Relaxed structures from a DFT study of an O vacancy near the interface of amorphous Al2O3 on amorphous In3GaZn2O8

They can include metastable forms and reference structures, such as a clean host or a free molecule. Learned potentials proposed many of the starting structures, and made any amorphous part.

A reaction's end (Al52Ga10H2In30O157Zn20), relaxed in r2SCAN:
271
Lattice="11 0 0 0 11 0 0 0 26.1985" pbc="T T T"
O 7.542 9.474 0.247
O 0.341 10.072 0.207
In 8.241 3.521 0.394
In 2.554 3.753 0.638
O 5.548 7.161 0.621
Zn 6.939 0.235 0.82
Zn 3.595 0.346 0.778
O 9.224 5.187 1.01
Ga 5.732 5.271 1.047
In 3.475 7.463 1.103
In 9.399 9.117 1.083
O 5.975 3.193 1.151
O 1.324 7.734 1.159
O 3.853 5.224 1.415
In 0.09 6.036 1.42
Zn 0.048 2.434 1.622
O 9.181 2.249 1.713
O 3.274 9.681 1.741
O 3.291 2.048 1.909
Zn 1.338 9.722 1.958
O 1.037 3.992 2.271
O 5.849 0.12 2.434
O 9.446 7.499 2.41
O 0.862 0.802 2.56
O 8.851 10.534 2.567
Zn 8.454 5.74 2.713
In 5.329 2.128 2.797
O 6.522 5.638 2.757
O 3.943 7.272 3.169
Zn 4.124 5.196 3.415
Ga 10.324 0.108 3.506
Ga 2.336 1.557 3.467
Zn 8.87 2.748 3.533
O 0.573 6.527 3.622
O 0.241 9.452 3.628
In 4.284 9.473 3.574
O 7.162 1.985 3.938
O 9.441 4.524 4.016
Ga 10.191 7.747 4.122
In 7.264 10.716 4.149
O 4.708 3.536 4.204
O 6.155 8.938 4.208
O 3.553 0.395 4.269
In 0.648 4.452 4.321
Zn 2.319 7.138 4.296
O 10.048 1.522 4.602
In 6.404 6.903 4.573
O 2.658 5.304 4.822
O 1.772 2.595 4.881
O 8.534 7.147 5.01
O 2.951 8.736 5.223
Zn 1.179 9.499 5.372
In 6.319 2.9 5.626
O 8.847 10.182 5.562
O 6.842 5.018 5.682
O 10.839 8.118 5.901
Zn 4.304 0.533 6.044
O 6.338 0.508 5.979
In 8.955 5.022 6.059
In 3.153 3.908 6.189
O 0.108 4.861 6.317
O 5.156 6.97 6.285
In 9.163 1.064 6.466
Zn 1.188 1.599 6.51
O 4.527 2.401 6.62
O 8.145 2.976 6.738
In 8.865 8.434 6.84
O 1.194 10.672 6.851
Zn 0.387 6.593 7.069
In 3.885 8.302 7.141
Zn 5.859 5.51 7.32
O 10.633 1.953 7.535
O 9.363 6.46 7.649
O 4.277 10.352 7.619
O 2.128 2.857 7.721
O 1.776 7.796 7.87
O 7.161 8.762 7.991
In 6.416 10.787 8
O 4.165 4.747 8.069
Ga 0.929 9.507 8.219
O 8.348 0.573 8.362
In 3.996 2.575 8.709
In 7.774 2.791 8.841
O 10.173 9.204 8.814
O 5.936 1.74 8.931
O 6.836 4.832 8.901
In 0.385 3.057 9.069
Zn 8.632 5.63 9.236
O 4.342 8.099 9.262
O 9.453 3.886 9.678
Zn 2.292 7.541 9.809
O 1.8 9.71 9.843
In 6.574 8.219 9.937
In 3.943 10.183 9.89
O 3.206 1.148 10.034
In 4.821 5.225 10.039
In 9.258 0.076 10.146
O 6.075 10.257 10.163
O 10.801 1.409 10.425
O 1.812 3.773 10.379
O 8.524 7.219 10.409
Ga 10.172 8.081 10.355
O 0.551 6.943 10.622
Zn 1.439 0.463 10.687
O 4.623 3.282 10.728
O 7.969 1.698 10.844
Zn 5.972 1.685 10.958
O 3.216 6.335 11.042
O 6.029 6.523 11.104
Ga 2.962 2.754 11.546
O 9.834 9.534 11.541
In 9.31 2.945 11.773
In 1.456 5.343 11.848
O 3.743 9.616 12.01
Zn 7.878 6.365 12.102
In 4.472 7.555 12.239
O 2.033 1.31 12.341
O 10.826 4.07 12.449
O 7.935 4.506 12.617
O 6.268 8.613 12.587
O 5.437 1.272 12.737
O 2.886 4.081 12.832
Zn 5.59 10.409 12.822
H 5.559 5.517 13.183
Ga 9.906 8.95 13.317
O 9.948 1.472 13.362
O 8.698 7.516 13.503
Ga 0.785 1.448 13.647
In 2.47 9.526 13.65
H 5.225 5.898 13.736
O 0.629 8.411 13.719
O 0.982 5.701 14.001
O 3.413 7.61 13.977
Al 0.032 4.274 14.168
Ga 5.64 2.361 14.254
Al 7.92 4.249 14.343
Zn 3.896 4.008 14.4
In 7.092 8.434 14.523
O 7.533 2.56 14.613
O 1.29 10.963 14.603
O 6.374 10.352 14.697
O 0.953 2.904 14.755
O 9.368 9.903 14.839
Al 0.803 7.119 14.933
O 9.531 4.628 15.06
In 9.021 1.096 15.219
O 7.245 5.584 15.363
O 3.06 9.391 15.74
O 4.041 5.699 15.825
Al 3.645 7.618 15.814
O 10.286 7.267 15.857
O 5.62 7.618 15.914
O 5.232 1.497 16.007
Al 8.902 6.149 16.056
O 1.955 6.886 16.219
Al 6.136 0.019 16.277
Al 9.78 8.94 16.304
Al 1.806 10.517 16.289
O 2.968 3.478 16.35
Al 5.719 5.786 16.398
Al 1.198 2.634 16.529
O 8.132 8.171 16.591
O 10.342 2.085 16.654
Al 2.409 5.185 16.668
O 7.83 0.32 16.815
O 2.007 1.126 16.922
Al 4.51 2.797 16.991
O 0.275 9.719 16.957
O 0.624 4.313 17.064
O 5.694 4.13 17.238
Al 9.768 3.6 17.401
O 5.522 9.783 17.382
O 8.855 5.168 17.545
Al 6.528 8.206 17.474
O 8.02 2.865 17.821
O 3.868 7.728 17.855
O 6.569 6.362 17.969
Al 7.233 4.426 18.117
O 2.589 10.242 18.244
Al 4.09 9.387 18.326
Al 7.89 1.212 18.35
O 2.548 5.302 18.434
O 4.155 2.012 18.508
Al 0.827 9.615 18.691
Al 2.5 1.118 18.753
O 1.395 2.577 18.831
Al 2.703 6.96 18.937
Al 1.101 4.383 19.064
O 6.439 0.597 19.171
O 10.153 3.492 19.194
O 1.313 7.989 19.16
O 6.829 8.529 19.226
O 10.138 9.093 19.288
O 9.306 0.883 19.371
O 0.02 5.75 19.453
O 0.772 0.215 19.567
Al 10.853 1.864 19.558
Al 7.189 6.797 19.694
O 7.469 4.738 19.875
Al 10.645 7.435 19.913
Al 5.037 1.538 19.997
Al 9.411 5.037 19.961
O 8.9 6.806 20.035
O 4.521 9.363 20.131
Al 6.36 9.99 20.276
Al 9.459 10.357 20.273
O 3.299 0.879 20.457
O 3.407 6.794 20.547
O 1.819 4.324 20.899
O 5.904 6.398 20.871
O 5.883 2.836 20.978
O 7.946 10.217 21.07
O 0.407 1.912 21.294
Al 6.105 4.642 21.318
Al 4.804 7.775 21.291
O 5.541 0.362 21.398
Al 0.94 0.2 21.47
O 2.039 9.811 21.548
Al 3.764 10.461 21.502
O 9.805 4.644 21.647
Al 2.92 5.509 21.641
O 0.12 7.431 21.629
O 10.389 10.42 21.748
O 6.15 8.785 21.965
Al 1.353 3.108 22.088
O 4.338 4.585 22.208
Al 6.475 1.678 22.306
Al 1.667 8.158 22.392
Al 0.087 5.762 22.536
O 3.607 8.295 22.579
O 8.14 2.277 22.688
Al 7.528 9.576 22.659
O 7.153 4.85 22.829
O 1.87 6.317 22.808
O 2.739 2.42 23.01
Al 8.776 4.062 22.964
O 0.624 4.058 23.335
O 3.951 10.91 23.312
O 0.996 0.415 23.444
Al 10.425 10.004 23.441
Al 4.117 3.407 23.515
O 8.95 8.905 23.482
O 7.005 0.083 23.576
O 5.558 2.385 23.693
O 9.82 5.895 23.8
Al 2.627 0.869 23.888
O 0.711 8.802 23.866
O 4.968 6.433 24.082
Al 6.518 5.76 24.233
Al 4.109 7.905 24.21
Al 8.504 1.484 24.263
Al 9.219 7.383 24.431
Al 5.384 10.796 24.36
O 9.806 0.322 24.579
O 9.308 3.357 24.594
O 7.52 7.111 24.844
O 5.354 9.091 24.819
Al 0.034 3.87 24.961
O 3.984 3.394 25.299
O 2.786 8.049 25.348
Al 0.506 0.617 25.368
O 2.325 0.641 25.568
Al 5.658 2.582 25.597
O 6.564 4.604 25.574
Al 0.99 8.409 25.628
O 7.433 1.78 25.66
O 5.163 0.76 25.839
O 10.23 7.775 25.817
Al 6.518 8.209 25.83
O 0.425 2.345 25.859
O 0.994 4.964 25.968

A reaction's end (Al52Ga10H2In30O157Zn20), relaxed in r2SCAN:
271
Lattice="11 0 0 0 11 0 0 0 26.1985" pbc="T T T"
O 7.539 9.472 0.248
O 0.341 10.07 0.207
In 8.24 3.519 0.396
In 2.553 3.751 0.638
O 5.545 7.159 0.62
Zn 6.938 0.236 0.817
Zn 3.597 0.344 0.778
O 9.224 5.187 1.01
Ga 5.731 5.269 1.047
In 3.472 7.459 1.104
In 9.397 9.114 1.086
O 5.973 3.194 1.151
O 1.321 7.732 1.16
O 3.852 5.222 1.415
In 0.09 6.031 1.427
Zn 0.049 2.433 1.624
O 9.181 2.249 1.714
O 3.274 9.678 1.739
O 3.291 2.047 1.907
Zn 1.339 9.72 1.958
O 1.037 3.991 2.275
O 5.849 0.119 2.431
O 9.446 7.496 2.414
O 0.864 0.8 2.559
O 8.853 10.533 2.566
Zn 8.454 5.737 2.715
In 5.329 2.128 2.798
O 6.522 5.637 2.756
O 3.943 7.269 3.168
Zn 4.125 5.196 3.415
Ga 10.326 0.105 3.505
Ga 2.337 1.555 3.465
Zn 8.872 2.749 3.535
O 0.573 6.524 3.625
O 0.242 9.449 3.628
In 4.286 9.471 3.571
O 7.164 1.985 3.933
O 9.443 4.525 4.019
Ga 10.191 7.744 4.126
In 7.266 10.714 4.147
O 4.708 3.535 4.206
O 6.157 8.936 4.203
O 3.558 0.395 4.266
In 0.649 4.449 4.328
Zn 2.318 7.135 4.296
O 10.051 1.52 4.599
In 6.408 6.901 4.574
O 2.659 5.302 4.826
O 1.774 2.591 4.881
O 8.534 7.146 5.016
O 2.954 8.734 5.218
Zn 1.18 9.493 5.372
In 6.325 2.894 5.628
O 8.851 10.177 5.559
O 6.844 5.012 5.681
O 10.842 8.114 5.903
Zn 4.304 0.531 6.044
O 6.343 0.51 5.974
In 8.956 5.024 6.064
In 3.162 3.903 6.184
O 0.109 4.857 6.326
O 5.165 6.969 6.287
In 9.165 1.058 6.463
Zn 1.198 1.585 6.506
O 4.531 2.398 6.621
O 8.159 2.971 6.73
In 8.87 8.435 6.848
O 1.223 10.661 6.853
Zn 0.391 6.591 7.079
In 3.888 8.304 7.133
Zn 5.862 5.503 7.32
O 10.645 1.919 7.541
O 4.283 10.355 7.619
O 2.134 2.849 7.714
O 9.363 6.462 7.652
O 1.783 7.79 7.877
O 7.17 8.783 8.007
In 6.41 10.796 8
O 4.173 4.739 8.079
Ga 0.945 9.497 8.222
O 8.348 0.574 8.361
In 3.997 2.576 8.713
In 7.789 2.79 8.834
O 10.184 9.207 8.81
O 5.945 1.748 8.914
O 6.852 4.812 8.886
In 0.395 3.056 9.053
Zn 8.63 5.635 9.248
O 4.337 8.098 9.237
O 9.471 3.883 9.666
Zn 2.348 7.535 9.826
In 6.575 8.239 9.945
O 1.798 9.715 9.855
In 3.937 10.15 9.912
O 3.236 1.135 10.045
In 4.846 5.222 10.046
In 9.276 0.067 10.132
O 6.063 10.277 10.191
Ga 10.193 8.073 10.349
O 10.805 1.417 10.426
O 1.84 3.742 10.366
O 8.55 7.221 10.414
O 0.583 6.941 10.603
Zn 1.447 0.476 10.677
O 4.646 3.276 10.744
O 7.976 1.684 10.847
Zn 5.986 1.664 10.925
O 6.076 6.538 11.041
O 3.251 6.321 11.069
O 9.848 9.531 11.531
Ga 2.991 2.736 11.556
In 9.341 2.93 11.754
In 1.461 5.327 11.803
O 3.769 9.528 12.03
Zn 7.847 6.364 12.104
O 2.057 1.292 12.341
O 10.856 4.061 12.431
In 4.561 7.384 12.415
O 7.96 4.483 12.578
O 6.29 8.6 12.607
O 5.378 1.256 12.706
Zn 5.527 10.362 12.769
O 2.85 4.039 12.858
Ga 9.899 8.937 13.3
O 9.972 1.46 13.353
H 5.264 5.825 13.364
O 8.693 7.51 13.508
Ga 0.81 1.45 13.645
In 2.455 9.511 13.631
O 0.613 8.409 13.713
Zn 4.028 4.911 13.989
O 1.019 5.695 13.998
O 3.286 7.582 14.033
Al 0.068 4.267 14.149
Ga 5.807 2.132 14.238
H 5.224 3.621 14.257
Al 7.937 4.252 14.298
In 7.12 8.498 14.534
O 7.599 2.543 14.589
O 1.285 10.952 14.597
O 6.342 10.428 14.671
O 0.936 2.888 14.77
O 9.356 9.899 14.827
Al 0.831 7.12 14.923
O 9.55 4.625 15.01
In 9.091 1.083 15.232
O 7.264 5.578 15.335
O 3.071 9.417 15.747
O 4.035 5.73 15.845
O 10.284 7.263 15.838
O 5.215 1.547 15.945
Al 3.617 7.649 15.858
O 5.622 7.647 15.903
Al 8.94 6.102 16.003
Al 6.119 0.043 16.281
O 1.934 6.884 16.258
Al 9.784 8.933 16.293
Al 1.8 10.522 16.282
O 2.939 3.486 16.411
Al 5.744 5.819 16.361
Al 1.228 2.649 16.538
O 8.121 8.244 16.589
O 10.349 2.073 16.681
Al 2.398 5.172 16.679
O 7.81 0.358 16.796
O 2.007 1.121 16.924
Al 4.479 2.84 16.975
O 0.271 9.72 16.952
O 0.6 4.313 17.079
O 5.706 4.143 17.174
Al 9.78 3.594 17.418
O 5.508 9.808 17.378
O 8.86 5.162 17.512
Al 6.529 8.227 17.466
O 8.018 2.872 17.826
O 6.576 6.373 17.946
O 3.862 7.743 17.856
Al 7.234 4.439 18.089
Al 7.894 1.219 18.349
Al 4.085 9.4 18.336
O 2.582 10.246 18.255
O 2.54 5.309 18.446
O 4.185 1.996 18.477
Al 2.509 1.123 18.745
Al 0.821 9.621 18.691
O 1.399 2.578 18.84
Al 2.693 6.967 18.935
Al 1.096 4.385 19.071
O 6.448 0.594 19.168
O 10.151 3.492 19.209
O 1.306 7.996 19.165
O 6.816 8.533 19.22
O 10.133 9.096 19.287
O 9.305 0.885 19.371
O 0.012 5.753 19.458
O 0.763 0.214 19.577
Al 10.856 1.863 19.562
Al 7.183 6.799 19.681
O 7.462 4.75 19.853
Al 10.639 7.44 19.914
Al 5.049 1.541 19.984
Al 9.405 5.041 19.968
O 8.893 6.811 20.033
O 4.519 9.371 20.134
Al 6.361 9.992 20.279
Al 9.46 10.36 20.274
O 3.313 0.892 20.442
O 3.401 6.803 20.546
O 1.812 4.328 20.904
O 5.899 6.403 20.862
O 5.887 2.842 20.969
O 7.947 10.213 21.07
O 0.403 1.913 21.3
Al 6.101 4.648 21.312
Al 4.799 7.78 21.292
O 5.545 0.369 21.394
Al 0.931 0.201 21.478
Al 3.765 10.478 21.496
Al 2.915 5.514 21.638
O 0.116 7.436 21.631
O 2.044 9.823 21.552
O 9.799 4.649 21.651
O 10.384 10.418 21.755
O 6.147 8.788 21.964
Al 1.349 3.11 22.091
O 4.335 4.588 22.201
Al 6.475 1.685 22.304
Al 1.667 8.162 22.392
Al 0.084 5.765 22.538
O 3.603 8.292 22.582
O 8.139 2.28 22.689
Al 7.527 9.576 22.659
O 7.149 4.854 22.823
O 1.866 6.319 22.808
O 2.737 2.422 23.009
Al 8.773 4.066 22.969
O 0.62 4.06 23.338
O 3.952 10.916 23.308
O 0.994 0.418 23.448
Al 10.419 10 23.447
Al 4.115 3.412 23.512
O 8.945 8.902 23.486
O 7.004 0.084 23.576
O 5.558 2.391 23.689
O 9.816 5.895 23.803
Al 2.627 0.871 23.889
O 0.71 8.804 23.868
O 4.964 6.43 24.082
Al 6.514 5.759 24.232
Al 4.106 7.902 24.211
Al 8.502 1.484 24.263
Al 9.214 7.382 24.435
Al 5.383 10.795 24.359
O 9.804 0.321 24.582
O 9.306 3.357 24.596
O 7.515 7.109 24.845
O 5.351 9.09 24.819
Al 0.032 3.87 24.964
O 3.982 3.395 25.297
O 2.783 8.046 25.349
Al 0.506 0.616 25.369
O 2.325 0.641 25.569
Al 5.657 2.585 25.594
O 6.562 4.6 25.571
Al 0.987 8.408 25.63
O 7.431 1.781 25.66
O 5.161 0.761 25.835
O 10.227 7.776 25.818
Al 6.515 8.208 25.831
O 0.424 2.345 25.86
O 0.993 4.963 25.971

A reaction's end (Al52Ga10In30O157Zn20), relaxed in r2SCAN:
269
Lattice="11 0 0 0 11 0 0 0 26.1985" pbc="T T T"
O 7.54 9.473 0.245
O 0.339 10.067 0.206
In 8.24 3.519 0.397
In 2.555 3.749 0.641
O 5.545 7.16 0.622
Zn 6.937 0.235 0.816
Zn 3.595 0.342 0.776
O 9.223 5.185 1.012
Ga 5.731 5.271 1.047
In 3.471 7.459 1.102
In 9.395 9.109 1.085
O 5.975 3.192 1.151
O 1.319 7.729 1.157
O 3.853 5.221 1.416
In 0.091 6.027 1.426
Zn 0.048 2.428 1.625
O 9.18 2.246 1.714
O 3.273 9.677 1.741
O 3.292 2.043 1.911
Zn 1.337 9.715 1.958
O 1.036 3.988 2.272
O 5.852 0.117 2.433
O 9.447 7.494 2.417
O 0.864 0.797 2.561
O 8.855 10.525 2.571
Zn 8.456 5.734 2.719
In 5.333 2.125 2.798
O 6.523 5.636 2.759
O 3.938 7.268 3.167
Zn 4.127 5.193 3.417
Ga 10.327 0.1 3.508
Ga 2.339 1.549 3.47
Zn 8.871 2.741 3.537
O 0.573 6.521 3.627
O 0.246 9.446 3.634
In 4.283 9.464 3.575
O 7.164 1.978 3.943
O 9.442 4.518 4.021
Ga 10.193 7.743 4.13
O 4.713 3.532 4.206
O 6.156 8.93 4.205
In 7.266 10.709 4.152
O 3.553 0.385 4.273
In 0.651 4.445 4.325
Zn 2.318 7.132 4.301
O 10.048 1.513 4.604
In 6.411 6.896 4.579
O 2.661 5.298 4.826
O 1.774 2.589 4.883
O 8.537 7.141 5.02
O 2.956 8.726 5.231
Zn 1.185 9.492 5.379
In 6.322 2.891 5.632
O 8.846 10.172 5.57
O 6.846 5.01 5.691
O 10.843 8.113 5.909
Zn 4.309 0.52 6.049
O 6.341 0.497 5.984
In 8.959 5.016 6.066
In 3.159 3.904 6.193
O 0.112 4.856 6.321
O 5.166 6.963 6.291
In 9.166 1.056 6.47
Zn 1.194 1.592 6.514
O 4.526 2.392 6.62
O 8.149 2.969 6.743
In 8.866 8.428 6.856
O 1.205 10.664 6.859
Zn 0.391 6.587 7.075
In 3.894 8.288 7.15
Zn 5.864 5.503 7.331
O 10.638 1.942 7.539
O 4.284 10.336 7.623
O 2.131 2.854 7.723
O 9.368 6.453 7.658
O 1.787 7.787 7.878
O 7.174 8.753 8.032
In 6.422 10.773 8.008
O 4.172 4.739 8.079
Ga 0.936 9.498 8.225
O 8.353 0.564 8.363
In 3.998 2.566 8.711
In 7.777 2.784 8.845
O 10.178 9.195 8.815
O 5.943 1.733 8.925
O 6.835 4.832 8.918
In 0.393 3.053 9.07
Zn 8.633 5.623 9.245
O 4.369 8.085 9.274
O 9.459 3.878 9.675
Zn 2.293 7.538 9.82
O 1.803 9.696 9.853
In 3.946 10.165 9.895
O 3.213 1.127 10.023
In 6.571 8.217 9.99
In 9.267 0.068 10.144
In 4.827 5.213 10.058
O 6.073 10.266 10.181
O 10.809 1.403 10.426
O 1.821 3.766 10.383
O 8.514 7.208 10.423
Ga 10.165 8.07 10.355
O 0.545 6.934 10.621
Zn 1.453 0.468 10.682
O 4.626 3.264 10.726
O 7.974 1.685 10.844
Zn 5.977 1.658 10.951
O 3.217 6.335 11.045
O 6.025 6.484 11.174
O 9.83 9.525 11.539
Ga 2.975 2.764 11.561
In 9.323 2.932 11.767
In 1.456 5.342 11.846
O 3.75 9.59 12.017
Zn 7.877 6.342 12.118
O 2.047 1.319 12.339
In 4.485 7.518 12.277
O 10.841 4.058 12.444
O 7.959 4.483 12.597
O 6.275 8.621 12.573
O 5.416 1.285 12.736
O 2.909 4.106 12.835
Zn 5.568 10.415 12.82
Ga 9.907 8.946 13.313
O 9.954 1.461 13.354
O 8.701 7.511 13.506
Ga 0.791 1.449 13.64
In 2.465 9.517 13.641
O 0.63 8.405 13.716
O 0.98 5.699 14.003
O 3.409 7.588 13.984
Ga 5.652 2.39 14.23
Al 0.029 4.272 14.164
Al 7.912 4.25 14.321
Zn 3.986 4.137 14.362
In 7.097 8.446 14.515
O 7.539 2.56 14.604
O 1.29 10.959 14.592
O 6.359 10.355 14.684
O 0.945 2.901 14.75
O 9.364 9.902 14.833
Al 0.802 7.117 14.934
O 9.523 4.632 15.042
In 9.027 1.099 15.212
O 7.235 5.603 15.319
O 3.056 9.389 15.728
O 4.042 5.705 15.81
Al 3.646 7.621 15.817
O 10.284 7.269 15.854
O 5.617 7.63 15.904
O 5.223 1.521 15.969
Al 8.898 6.151 16.03
O 1.955 6.887 16.22
Al 6.122 0.036 16.258
O 2.967 3.485 16.339
Al 9.779 8.942 16.298
Al 1.805 10.519 16.279
Al 5.725 5.795 16.37
Al 1.203 2.639 16.52
O 8.128 8.179 16.58
O 10.34 2.086 16.651
Al 2.403 5.181 16.659
O 7.817 0.331 16.799
O 2.007 1.127 16.912
O 0.273 9.722 16.949
Al 4.503 2.809 16.975
O 0.62 4.317 17.053
O 5.697 4.138 17.213
Al 9.764 3.603 17.392
O 5.514 9.798 17.369
O 8.844 5.169 17.518
Al 6.523 8.215 17.462
O 8.015 2.869 17.818
O 3.868 7.734 17.848
O 6.566 6.369 17.952
Al 7.228 4.431 18.105
O 2.587 10.245 18.233
Al 7.888 1.214 18.34
Al 4.089 9.393 18.322
O 2.544 5.305 18.425
O 4.162 2.013 18.491
Al 2.502 1.123 18.74
Al 0.826 9.619 18.682
O 1.395 2.581 18.82
Al 2.7 6.963 18.927
Al 1.097 4.386 19.056
O 6.44 0.599 19.165
O 10.152 3.497 19.185
O 1.31 7.993 19.153
O 6.822 8.534 19.215
O 10.136 9.097 19.279
O 9.305 0.884 19.361
O 0.015 5.754 19.443
Al 10.852 1.867 19.548
O 0.771 0.218 19.56
Al 7.184 6.801 19.68
O 7.465 4.745 19.863
Al 10.642 7.439 19.905
Al 5.04 1.544 19.986
Al 9.408 5.04 19.957
O 8.896 6.81 20.025
O 4.517 9.369 20.125
Al 6.358 9.995 20.27
Al 9.457 10.36 20.266
O 3.301 0.887 20.444
O 3.402 6.797 20.54
O 1.813 4.327 20.893
O 5.9 6.403 20.861
O 5.884 2.842 20.971
O 7.944 10.218 21.063
O 0.405 1.915 21.285
Al 6.103 4.648 21.313
Al 4.799 7.779 21.285
O 5.54 0.369 21.39
Al 0.937 0.202 21.464
O 2.042 9.817 21.543
Al 3.764 10.473 21.492
O 9.804 4.645 21.639
Al 2.915 5.512 21.634
O 0.117 7.435 21.622
O 10.387 10.421 21.741
O 6.145 8.79 21.958
Al 1.348 3.111 22.083
O 4.334 4.589 22.202
Al 6.474 1.685 22.303
Al 1.666 8.161 22.387
Al 0.082 5.765 22.529
O 3.603 8.289 22.576
O 8.139 2.285 22.688
Al 7.524 9.579 22.652
O 7.149 4.856 22.825
O 1.863 6.317 22.802
O 2.735 2.424 23.007
Al 8.779 4.077 22.968
O 0.617 4.058 23.333
O 3.95 10.914 23.305
O 0.993 0.418 23.438
Al 10.42 10.004 23.435
Al 4.114 3.412 23.512
O 8.945 8.906 23.475
O 7 0.085 23.569
O 5.556 2.391 23.688
O 9.802 5.896 23.785
Al 2.625 0.87 23.884
O 0.708 8.804 23.862
O 4.961 6.429 24.086
Al 6.513 5.76 24.232
Al 4.104 7.902 24.208
Al 8.507 1.491 24.261
Al 9.21 7.384 24.425
Al 5.381 10.796 24.355
O 9.805 0.322 24.574
O 9.309 3.358 24.595
O 7.513 7.112 24.842
O 5.349 9.09 24.817
Al 0.037 3.86 24.962
O 3.981 3.393 25.297
O 2.78 8.045 25.346
Al 0.505 0.61 25.366
O 2.325 0.634 25.563
Al 5.657 2.583 25.593
O 6.563 4.602 25.573
Al 0.984 8.406 25.625
O 7.433 1.781 25.657
O 5.161 0.76 25.834
O 10.225 7.773 25.81
Al 6.513 8.21 25.829
O 0.425 2.337 25.86
O 0.992 4.957 25.968
